Relaxed structures from a DFT study of an O vacancy near the interface of amorphous HfO2 on amorphous InGaZnO4

They can include metastable forms and reference structures, such as a clean host or a free molecule. Learned potentials proposed many of the starting structures, and made any amorphous part.

A periodic cell (Ga20Hf40In20O159Zn20), relaxed in HSE06:
259
Lattice="11 0 0 0 11 0 0 0 26.3517" pbc="T T T"
O 7.806 1.067 0.07
O 5.938 8.447 0.072
In 1.636 9.354 0.211
O 4.227 5.787 0.432
O 5.141 0.11 0.45
O 3.34 8.333 0.693
Ga 0.851 4.342 0.755
O 10.303 5.583 0.824
In 9.441 2.186 0.922
Zn 5.246 2.039 1.041
O 0.149 7.995 1.086
Zn 6.965 7.557 1.543
O 7.574 9.78 1.515
O 7.151 5.451 1.682
In 4.806 9.599 1.818
O 0.732 10.323 1.841
In 9.662 9.62 1.86
In 1.869 1.067 1.958
O 1.792 5.427 1.971
Zn 7.264 0.599 2.121
O 0.8 2.898 2.05
O 3.65 2.169 2.215
Ga 8.959 5.529 2.243
In 3.585 6.646 2.269
O 8.78 7.484 2.261
O 6.621 2.437 2.41
Ga 0.606 6.821 2.442
O 9.27 0.818 2.592
O 9.209 3.669 2.658
O 5.332 7.779 2.75
O 3.192 10.476 2.839
Zn 2.922 3.785 2.915
Zn 6.169 4.248 2.896
O 1.932 7.858 3.124
O 4.473 4.924 3.447
O 5.833 10.869 3.406
O 10.429 5.952 3.595
Ga 1.608 9.646 3.574
Zn 4.232 0.962 3.74
In 0.096 3.899 3.826
Zn 8.118 2.521 3.934
O 10.298 9.333 3.907
O 1.208 0.641 4.089
O 7.657 6.029 4.475
In 9.111 7.641 4.497
In 10.188 0.401 4.604
O 1.993 4.081 4.59
In 5.794 7.263 4.729
O 3.679 6.914 4.913
O 7.298 8.701 4.933
Ga 6.833 10.425 4.861
O 6.725 3.346 5.088
O 8.166 0.74 5.189
O 10.195 2.655 5.184
O 3.753 1.736 5.423
O 2.071 9.475 5.415
In 3.642 4.922 5.533
Ga 7.253 4.908 5.886
In 2.026 0.643 6.081
Ga 3.034 8.089 6.138
Zn 5.432 2.185 6.154
O 5.662 5.76 6.308
O 6.008 0.132 6.35
O 9.964 7.516 6.403
O 10.993 10.773 6.496
O 4.783 8.562 6.682
Zn 0.39 8.826 6.748
Ga 10.637 3.074 6.943
Ga 7.785 0.98 7.099
O 0.141 4.795 7.283
O 8.369 4.95 7.336
O 1.844 7.491 7.382
O 3.307 4.547 7.529
Ga 9.825 6.101 7.525
Ga 4.922 10.197 7.517
O 1.018 1.95 7.59
Zn 5.694 7.138 7.744
O 3.161 10.759 7.677
O 6.524 2.222 7.772
O 9.215 2.175 7.754
O 8.526 10.555 7.975
Zn 1.757 5.661 8.083
In 10.392 0.419 8.447
O 7.282 7.538 8.73
In 7.776 3.551 8.931
O 0.618 9.578 8.895
Zn 2.175 2.348 9.033
O 5.733 10.474 9.105
Ga 4.289 4.624 9.161
O 4.533 6.578 9.197
O 10.423 6.628 9.245
Ga 2.407 10.057 9.216
Zn 5.652 1.485 9.547
O 4.011 2.741 9.515
In 7.686 9.408 9.541
O 6.129 4.662 9.675
Ga 0.036 8.232 10.046
O 3.631 8.972 10
O 9.455 3.995 10.069
O 2.505 5.434 10.071
O 2.177 0.532 10.26
O 10.162 0.958 10.461
O 7.253 2.259 10.515
In 6.427 6.622 10.465
Ga 3.269 7.171 10.507
Ga 9.738 5.68 10.712
O 1.439 2.921 10.814
O 9.462 8.742 10.779
O 1.499 7.792 11.084
Ga 4.949 9.883 11.053
O 6.4 8.66 11.204
O 5.088 0.715 11.333
Zn 0.691 0.244 11.479
In 8.04 0.397 11.469
In 3.401 1.85 11.525
In 10.437 2.833 11.457
Ga 1.873 4.536 11.633
O 8.221 6.197 11.564
O 0.051 5.107 11.884
O 4.618 6.638 11.894
O 3.616 3.889 12.087
Zn 6.73 2.992 12.166
In 8.725 8.334 12.693
O 4.241 9.386 12.72
O 0.566 9.846 12.693
Ga 4.555 5.146 12.93
Ga 1.152 8.147 12.954
O 10.897 1.567 13.059
O 7.563 1.608 13.163
Zn 5.547 8.105 13.232
O 2.745 1.049 13.331
O 6.219 4.38 13.342
O 2.066 6.518 13.44
O 10.495 7.337 13.404
O 1.383 3.897 13.535
Zn 7.86 5.626 13.58
O 8.574 10.297 13.553
O 7.236 7.436 13.742
Zn 10.409 10.742 13.93
Zn 3.283 10.288 14.032
O 9.402 4.499 14.078
Hf 0.18 5.519 14.086
Hf 1.434 2.129 14.37
O 1.919 8.692 14.75
O 4.239 5.322 14.771
Hf 7.574 0.708 14.941
Hf 2.981 6.938 15.248
O 4.698 8.005 15.169
O 5.709 2.215 15.375
O 0.614 0.23 15.493
Hf 5.673 4.162 15.544
O 8.622 2.224 15.828
O 7.335 5.234 15.755
O 6.006 10.74 15.782
O 2.906 2.517 15.88
O 0.194 2.833 15.886
O 1.652 5.47 15.898
O 10.231 5.957 15.953
O 3.378 10.584 15.99
O 8.919 10.653 16.13
Hf 9.26 4.187 16.184
Hf 4.46 1.174 16.595
O 7.435 8.121 16.611
Hf 5.63 8.939 16.621
Hf 1.437 9.649 16.578
Hf 10.19 1.17 16.821
O 10.872 8.303 17.004
O 2.469 7.747 17.139
Hf 1.736 3.37 17.409
Hf 0.576 6.41 17.415
O 5.524 4.403 17.546
Hf 6.993 6.276 17.602
Hf 9.037 9.084 17.698
O 10.778 4.163 17.767
O 5.221 7.266 17.871
O 8.327 4.696 17.973
O 10.501 10.594 18.048
O 5.844 1.361 18.126
O 1.003 1.739 18.286
O 3.447 2.232 18.33
O 2.285 10.18 18.291
O 9.245 1.9 18.463
O 4.989 9.786 18.455
O 2.029 5.148 18.564
O 7.863 10.36 18.691
O 8.171 7.359 18.822
Hf 3.475 8.399 19.024
Hf 5.352 3.076 19.195
O 10.577 6.196 19.204
Hf 9.56 3.77 19.409
Hf 2.392 0.799 19.553
O 1.597 7.797 19.674
Hf 6.173 10.942 19.741
Hf 9.52 0.364 19.796
O 9.903 9.014 19.917
O 7.129 3.236 20.071
Hf 1.222 5.742 20.345
O 4.864 1.401 20.491
Hf 9.212 7.08 20.544
O 0.537 0.224 20.579
O 0.368 3.961 20.622
O 2.99 9.935 20.573
O 4.382 4.062 20.703
O 4.113 7.447 20.654
O 8.809 5.08 20.777
O 9.701 2.139 20.876
O 7.857 0.244 20.994
Hf 0.752 9.142 20.983
O 2.34 2.052 21.235
O 5.877 9.719 21.407
O 0.006 7.133 21.664
Hf 0.43 2.217 21.851
Hf 4.348 5.782 21.873
O 7.967 7.816 21.94
Hf 7.518 3.91 21.95
O 6.319 5.53 22.038
O 2.255 5.881 22.054
Hf 4.146 2.341 22.297
Hf 4.051 9.278 22.307
Hf 7.841 9.807 22.437
O 9.976 9.695 22.484
O 1.977 8.704 22.563
O 4.045 0.258 22.817
O 6.131 2.651 22.909
O 4.897 7.465 23.183
O 8.695 2.796 23.321
O 3.976 4.275 23.255
O 8.395 5.301 23.324
O 0.626 0.803 23.44
O 0.404 3.363 23.522
Hf 1.303 7.025 23.473
Hf 7.049 6.819 23.588
O 8.436 0.106 24.043
O 7.099 8.848 24.084
O 3.212 2.084 24.255
Hf 9.706 4.229 24.396
Hf 10.334 10.453 24.365
O 6.06 0.362 24.537
O 10.786 6.074 24.49
O 3.789 9.339 24.533
Hf 7.243 2.026 24.604
O 2.754 6.442 24.687
Hf 4.078 0.285 24.901
O 5.708 5.806 24.854
O 0.497 8.649 24.857
Hf 1.201 2.023 25.025
Hf 3.987 4.353 25.252
Hf 4.395 7.462 25.382
O 8.165 6.686 25.472
O 5.482 3.04 25.733
O 8.219 3.589 25.711
Hf 7.205 10.062 25.794
O 10.739 0.79 25.88
Hf 9.983 7.297 25.903
O 9.24 9.318 25.9
O 10.743 3.279 25.987
O 2.227 3.689 26.019
O 2.33 0.437 26.137
Zn 6.983 5.046 26.158

A periodic cell (Ga40Hf80In40O319Zn40, charge +2), relaxed in HSE06:
519
Lattice="11 11 0 -11 11 0 0 0 26.3517" pbc="T T T"
O -3.125 12.046 0.05
O 7.893 12.064 0.026
O -4.971 8.409 0.084
O 6.019 8.454 0.059
In -9.324 9.334 0.206
In 1.681 9.36 0.26
O 4.295 5.794 0.441
O -5.819 11.085 0.446
O 4.312 16.755 0.414
O 5.153 11.128 0.496
O -7.601 8.312 0.643
Ga 0.854 4.34 0.732
O 3.388 8.321 0.701
Ga 0.869 15.331 0.738
O -0.652 16.58 0.77
In -1.464 2.163 0.891
O -0.627 5.623 0.919
In -1.489 13.125 0.921
Zn -5.765 13.03 1.007
Zn 5.215 13.062 1.026
O 0.164 8.007 1.133
O 0.154 18.98 1.087
Zn 6.975 7.485 1.506
O -3.37 9.783 1.514
O 7.652 9.782 1.485
Zn -4.041 7.509 1.588
O -3.818 16.413 1.625
O -3.839 5.428 1.698
In -6.187 9.577 1.806
In 4.838 9.586 1.822
O -10.268 10.309 1.826
In -1.323 9.566 1.892
O 0.731 10.319 1.882
In -9.121 12.046 1.915
In -1.308 20.562 1.855
O 0.751 2.843 1.99
O 1.823 5.378 1.988
Zn 7.266 11.599 2.043
In 1.882 12.054 1.978
O 0.806 13.878 2.04
O 1.816 16.407 1.969
Zn -3.745 11.588 2.091
O -7.355 13.15 2.203
O 3.65 13.162 2.239
Ga -2.001 16.512 2.156
In 3.616 17.617 2.2
Ga -2.03 5.514 2.26
In 3.601 6.634 2.258
O -2.234 7.457 2.307
O -2.236 18.445 2.29
O -4.384 13.417 2.382
O 6.624 13.428 2.362
Ga 0.638 17.809 2.444
Ga 0.609 6.77 2.455
O -1.771 3.669 2.644
O 9.251 11.869 2.634
O -1.767 14.667 2.611
O 5.361 7.755 2.745
O -1.755 11.859 2.663
O -5.669 7.763 2.763
O -7.806 10.456 2.816
Zn 2.952 3.782 2.899
O 3.2 10.444 2.851
Zn 2.92 14.787 2.92
Zn -4.812 15.232 2.853
Zn 6.174 15.214 2.925
O 1.938 7.827 3.127
O 1.972 18.853 3.096
O 4.506 4.897 3.448
O -5.16 10.842 3.405
O 5.863 10.853 3.384
O 4.48 15.909 3.457
O -0.56 5.934 3.648
Ga -9.38 9.633 3.567
Ga 1.619 9.618 3.584
O -0.55 16.935 3.577
Zn -6.774 11.935 3.717
Zn 4.245 11.929 3.731
In 0.103 3.859 3.796
Zn 8.14 13.454 3.842
In 0.086 14.875 3.808
O -0.727 9.302 3.941
Zn -2.859 13.477 3.859
O -0.704 20.294 3.907
O -9.786 11.6 4.09
O 1.207 11.612 4.123
O -3.347 5.99 4.529
In -1.9 7.605 4.533
O -3.352 16.978 4.525
In -1.9 18.59 4.487
O 1.997 4.025 4.582
In -0.82 11.373 4.617
In 10.188 11.373 4.586
O 1.974 15.047 4.605
In -5.222 7.185 4.728
In 5.8 7.186 4.715
Ga 6.845 10.379 4.835
O 3.684 6.853 4.906
Ga -4.177 10.377 4.862
O 3.672 17.861 4.942
O -3.737 8.644 4.981
O 7.283 8.648 4.965
O 6.761 14.284 5.03
O -4.226 14.261 5.067
O -0.779 2.633 5.191
O -2.836 11.662 5.246
O 8.174 11.675 5.224
O -0.815 13.651 5.192
O -8.947 9.436 5.425
O 2.051 9.431 5.435
O -7.265 12.687 5.411
O 3.737 12.691 5.417
In 3.636 4.855 5.541
In 3.62 15.865 5.551
Ga -3.751 4.821 5.895
Ga -3.757 15.817 5.895
Ga -8.004 8.034 6.136
Ga 3.004 8.019 6.112
In -8.988 11.605 6.092
In 2.017 11.606 6.106
Zn -5.576 13.151 6.085
Zn 5.428 13.16 6.077
O -5.373 5.627 6.298
O 5.625 5.632 6.293
O 5.98 11.083 6.314
O -5.026 11.078 6.353
O -1.092 18.483 6.434
O -1.094 7.496 6.476
O -0.046 10.732 6.51
O -0.049 21.74 6.486
O -6.262 8.478 6.738
O 4.747 8.471 6.708
Zn 0.366 19.786 6.741
Zn 0.386 8.78 6.769
Ga -0.361 3.034 6.941
Ga -0.374 14.039 6.946
Ga -3.266 11.973 7.098
Ga 7.735 11.962 7.082
O 0.066 4.748 7.428
O -2.68 4.884 7.399
O 1.823 7.408 7.36
O 0.06 15.754 7.425
O -2.69 15.894 7.405
O 1.805 18.423 7.374
Ga -6.134 10.143 7.494
Ga 4.877 10.142 7.457
O 0.995 1.904 7.612
O 3.302 4.509 7.559
Ga -1.243 6.075 7.584
O 0.992 12.912 7.603
O 3.29 15.512 7.568
Ga -1.249 17.082 7.567
Zn -5.458 6.969 7.727
Zn 5.541 6.968 7.726
O -7.874 10.71 7.711
O 3.135 10.694 7.712
O -4.537 13.234 7.729
O 6.477 13.233 7.707
O -1.805 2.158 7.766
O -1.813 13.16 7.774
Zn 1.743 5.594 8.07
O -2.554 10.592 8.089
O 8.454 10.584 8.068
Zn 1.734 16.605 8.084
In -0.609 11.37 8.441
In 10.387 11.374 8.432
O -3.817 7.282 8.686
O 7.165 7.284 8.707
O 0.609 9.515 8.843
O 0.582 20.527 8.824
In -3.195 3.439 8.924
In -3.21 14.458 8.936
O 5.748 10.401 9.021
O -5.263 10.398 9.07
Zn 2.027 2.238 9.172
Zn 2.027 13.258 9.159
Ga 4.187 4.537 9.267
O 4.499 6.437 9.261
O -0.751 6.637 9.333
In -3.43 9.182 9.27
In 7.539 9.197 9.259
Ga -8.643 9.983 9.255
Ga 2.388 9.987 9.273
Ga 4.206 15.521 9.251
O 4.518 17.418 9.269
O -0.767 17.655 9.316
Zn -5.498 12.4 9.456
Zn 5.501 12.36 9.458
O 3.939 13.673 9.547
O -7.074 13.686 9.559
O -7.372 8.886 9.985
O -4.907 15.478 10.045
O 6.116 15.469 10.001
Ga -0.114 19.312 10.04
O 2.404 5.369 10.111
Ga -0.094 8.297 10.054
O 3.626 8.901 10.077
O 2.392 16.399 10.113
O -8.845 11.449 10.293
O 2.148 11.465 10.283
O 7.174 12.943 10.293
O -3.829 12.968 10.304
O -0.916 11.886 10.401
O 10.094 11.898 10.401
In -4.656 6.581 10.534
Ga 3.161 18.127 10.538
O -2.005 3.945 10.631
In 6.304 6.608 10.561
Ga 3.154 7.112 10.561
O -1.711 8.993 10.596
O -1.987 14.946 10.605
O -1.731 20.007 10.586
Ga -1.366 5.666 10.792
Ga -1.391 16.676 10.766
O 1.349 13.75 10.941
O 1.366 2.733 10.972
Ga -6.072 9.845 11.047
O 1.382 7.862 11.075
O -4.507 8.761 11.085
O 6.497 8.782 11.098
O 1.38 18.902 11.052
Ga 4.913 9.806 11.177
O 5.022 11.637 11.31
O -5.959 11.672 11.308
In -2.682 11.685 11.376
In 8.33 11.669 11.373
Zn 0.64 11.603 11.55
Ga 1.721 4.392 11.638
O -2.816 6.42 11.616
Zn -10.355 11.606 11.562
In -7.613 12.841 11.574
In 3.38 12.834 11.563
Ga 1.695 15.405 11.624
O -2.84 17.404 11.611
Zn -4.258 14.361 11.721
Zn 6.812 14.366 11.687
O 0.011 5.184 11.917
O -6.437 6.722 11.877
O 4.536 6.698 11.874
O -0.023 16.204 11.901
O 3.481 14.902 12.143
O 3.495 3.911 12.193
In -1.127 3.239 12.489
In -2.404 8.437 12.529
In -1.145 14.248 12.47
In -2.431 19.434 12.506
O 0.333 9.956 12.595
O 0.291 20.96 12.588
O -6.75 9.402 12.727
Ga 4.462 5.227 12.936
O 4.286 9.409 12.884
O -3.092 13.172 12.916
O 7.942 13.166 12.906
Ga 4.486 16.189 12.86
Ga 1.04 19.318 12.923
Ga 1.062 8.316 12.957
O -2.862 10.508 13.019
O 8.118 10.507 13.028
O -0.214 1.569 13.225
O -0.243 12.565 13.185
O 6.211 15.528 13.151
O -8.339 12.034 13.339
O 2.645 12.042 13.333
O -4.829 15.493 13.257
O -0.617 18.481 13.344
O -0.598 7.478 13.359
Zn -5.471 8.213 13.395
O 1.996 17.678 13.41
O 2.039 6.722 13.468
O 1.188 3.917 13.626
O 1.14 14.911 13.576
Zn -3.218 5.809 13.713
Zn 5.596 8.37 13.708
Zn -3.247 16.778 13.689
O -3.758 7.645 13.833
O 7.258 7.613 13.82
Zn -0.752 10.726 13.932
Zn 10.231 10.723 13.944
O -1.589 4.612 14.005
O -1.629 15.601 14.017
Hf 0.264 5.736 14.135
Zn -7.7 10.32 14.064
Hf 0.215 16.727 14.102
Zn 3.257 10.352 14.172
Hf 1.444 2.123 14.479
Hf 1.406 13.121 14.455
Hf -3.57 11.983 14.641
Hf 7.415 11.989 14.628
O 4.259 16.483 14.688
O 1.902 19.842 14.682
O 4.278 5.525 14.781
O 1.866 8.869 14.779
O 5.655 13.282 15.066
O -5.353 13.267 15.194
Hf 3.003 18.096 15.202
Hf 3.036 7.196 15.3
O -6.257 8.155 15.264
O -2.046 10.909 15.397
O 8.94 10.891 15.42
Hf 5.694 15.251 15.39
O 4.763 8.254 15.492
O -10.356 11.308 15.545
O 0.647 11.34 15.524
Hf -5.351 15.236 15.485
O -3.631 5.206 15.683
O -4.916 10.811 15.721
O 6.043 10.854 15.678
O -2.585 13.376 15.736
O 8.447 13.369 15.732
O -3.677 16.265 15.73
O 1.68 5.705 15.826
O 2.834 13.647 15.848
O 1.642 16.657 15.783
O -0.766 6.007 15.923
O -8.102 13.592 15.893
O 0.051 13.831 15.917
O -0.791 17.004 15.925
O 0.129 2.787 15.968
O -7.654 10.699 15.996
O 3.285 10.807 16.08
Hf -1.796 4.289 16.195
Hf -1.733 15.235 16.214
Hf 4.47 12.318 16.504
Hf -1.016 1.181 16.58
Hf -9.571 9.726 16.602
Hf -6.451 12.168 16.567
Hf -1.002 12.157 16.592
O 7.608 7.967 16.675
Hf -5.118 8.949 16.692
Hf 1.307 9.753 16.711
O -3.445 7.97 16.902
Hf 5.974 9.198 16.937
O -0.128 19.322 17.008
O -0.155 8.243 17.134
O 2.451 18.83 17.09
O 2.459 7.843 17.182
O 5.405 15.277 17.328
Hf 0.632 6.395 17.441
Hf 0.631 17.448 17.397
Hf 1.773 3.321 17.51
Hf 1.719 14.334 17.489
O -5.485 15.446 17.497
O -0.102 4.322 17.677
O -0.167 15.283 17.738
Hf -4.027 17.276 17.651
O -0.57 10.573 17.798
O -5.87 7.394 17.897
O 10.297 10.62 17.856
Hf -1.936 19.841 17.94
O -2.67 4.61 17.975
O 5.331 7.429 18.007
O 5.817 12.475 18.014
O -2.656 15.689 17.965
Hf -1.936 8.699 18.121
O -5.05 12.425 18.082
Hf -4.235 6.07 18.157
O 7.511 10.117 18.214
O -1.66 1.97 18.348
O -8.756 10.266 18.315
O -1.731 12.938 18.305
O -7.478 13.197 18.273
O 3.449 13.311 18.265
O -5.944 9.905 18.399
O 2.195 10.208 18.388
O 4.921 9.967 18.544
O -3.091 10.296 18.524
O 1.024 12.847 18.535
O 2.094 16.157 18.523
O 2.1 5.138 18.56
O 1.05 1.922 18.67
Hf -7.444 8.457 18.981
Hf 3.516 8.486 19.035
O -2.845 18.256 18.988
O -2.882 7.168 19.213
Hf -5.638 14.112 19.162
Hf 5.201 14.215 19.151
O -0.345 17.265 19.209
Hf -1.175 3.776 19.322
O -0.434 6.131 19.331
Hf -1.336 14.747 19.358
Hf -1.345 11.375 19.638
O -5.147 5.253 19.703
O 1.623 7.78 19.688
Hf -4.709 11.005 19.676
Hf 6.247 11.243 19.682
Hf 9.829 11.455 19.697
Hf -8.398 11.823 19.66
Hf 2.534 11.821 19.652
O 1.705 18.794 19.671
O -1.028 19.978 19.856
O -1.051 9.016 19.963
O -3.895 14.183 20.08
O 6.817 13.484 20.173
Hf 1.328 16.733 20.333
Hf 1.35 5.806 20.366
O 4.532 12.267 20.355
O -6.199 12.384 20.415
O -2.359 4.743 20.58
O -6.74 7.57 20.636
O -7.909 9.944 20.565
O 2.979 9.905 20.626
O 8.121 11.045 20.65
O -10.341 11.177 20.607
O 0.51 11.169 20.614
Hf -1.702 17.975 20.646
O 0.442 4.044 20.694
O 4.167 7.502 20.676
O -1.27 13.142 20.731
O 0.398 14.999 20.655
O -6.571 15.125 20.654
O -2.149 16.016 20.708
O -1.199 2.167 20.811
O 4.151 14.83 20.79
Hf -1.776 6.667 20.939
O -2.975 11.18 20.866
Hf 0.77 9.132 21.035
Hf 0.854 20.116 21.001
O -8.588 13.098 21.307
O -5.025 9.822 21.373
O 5.973 9.94 21.432
O 2.248 12.983 21.352
Hf 4.616 16.718 21.597
Hf -3.571 3.581 21.741
O 0.106 7.076 21.746
O 0.124 18.081 21.681
Hf 0.504 2.295 21.867
Hf 4.444 5.813 21.868
O -3.111 7.831 21.863
Hf 0.366 13.202 21.877
Hf -3.42 14.891 21.919
O -2.986 18.836 21.91
O -4.596 16.517 22.048
O 2.485 16.938 21.953
O 2.363 5.876 22.079
O -4.538 5.249 22.292
Hf -6.807 9.207 22.252
Hf 4.128 9.301 22.296
Hf 7.893 9.82 22.333
Hf -6.78 13.326 22.335
Hf 4.083 13.338 22.317
Hf -3.084 9.775 22.373
O 2.089 19.689 22.549
O -0.907 20.651 22.456
O 2.042 8.703 22.609
O -0.964 9.575 22.556
O -6.892 11.254 22.806
O -2.086 5.684 22.888
O 4.024 11.246 22.862
O 6.103 13.432 22.881
O -4.766 13.603 22.895
O -5.955 7.394 23.089
O -2.376 2.959 23.238
O 4.085 4.26 23.236
O 4.999 7.498 23.175
O -2.163 13.787 23.231
O 4.094 15.295 23.206
O -2.468 16.331 23.223
O 0.67 0.848 23.417
Hf 1.476 17.975 23.426
O 0.374 3.411 23.518
Hf 1.422 7.014 23.502
O 0.602 11.795 23.468
O 0.476 14.368 23.535
Hf -3.796 6.753 23.574
Hf -3.852 17.822 23.603
O 8.509 11.177 23.906
O 7.217 8.872 24.038
O -2.505 11.114 24
O -3.788 8.801 24.078
Hf -1.348 4.42 24.343
Hf 10.388 10.466 24.304
O -7.735 13.091 24.265
O 3.248 13.115 24.306
Hf -0.623 10.408 24.389
Hf -1.227 15.259 24.369
O -7.058 9.289 24.471
Hf -3.602 12.951 24.528
O -0.064 17.054 24.455
O 0.017 6.043 24.627
O 3.859 9.325 24.559
O 6.108 11.334 24.592
O -4.89 11.362 24.551
Hf 7.272 13.025 24.581
O 2.895 6.377 24.677
O 2.883 17.369 24.677
O 0.597 19.645 24.827
O 5.791 5.838 24.851
O -5.164 5.851 24.884
O 0.573 8.637 24.911
Hf -6.885 11.249 24.866
Hf 4.12 11.273 24.921
Hf 1.202 2.073 25.003
Hf 1.224 13.011 25.035
Hf 3.983 4.39 25.236
Hf 3.976 15.366 25.175
O -2.583 6.365 25.294
Hf -6.477 7.434 25.322
Hf 4.485 7.471 25.377
O -2.706 17.685 25.394
O -2.782 3.615 25.612
O -2.75 14.566 25.599
O 5.534 14.088 25.737
O 9.322 9.338 25.83
Hf -3.761 10.034 25.785
Hf 7.29 10.043 25.76
O -5.487 14.144 25.796
Hf -0.909 18.304 25.816
O -0.218 0.832 25.854
O -0.275 3.359 25.93
Hf -0.914 7.281 25.909
O -1.75 9.242 25.878
O -0.223 11.746 25.925
O 2.246 3.69 26.017
O -0.242 14.25 25.979
O 2.238 14.7 26.003
O -8.634 11.398 26.105
Zn -4.146 4.869 26.234
O 2.362 11.422 26.155
Zn -4.13 15.831 26.159
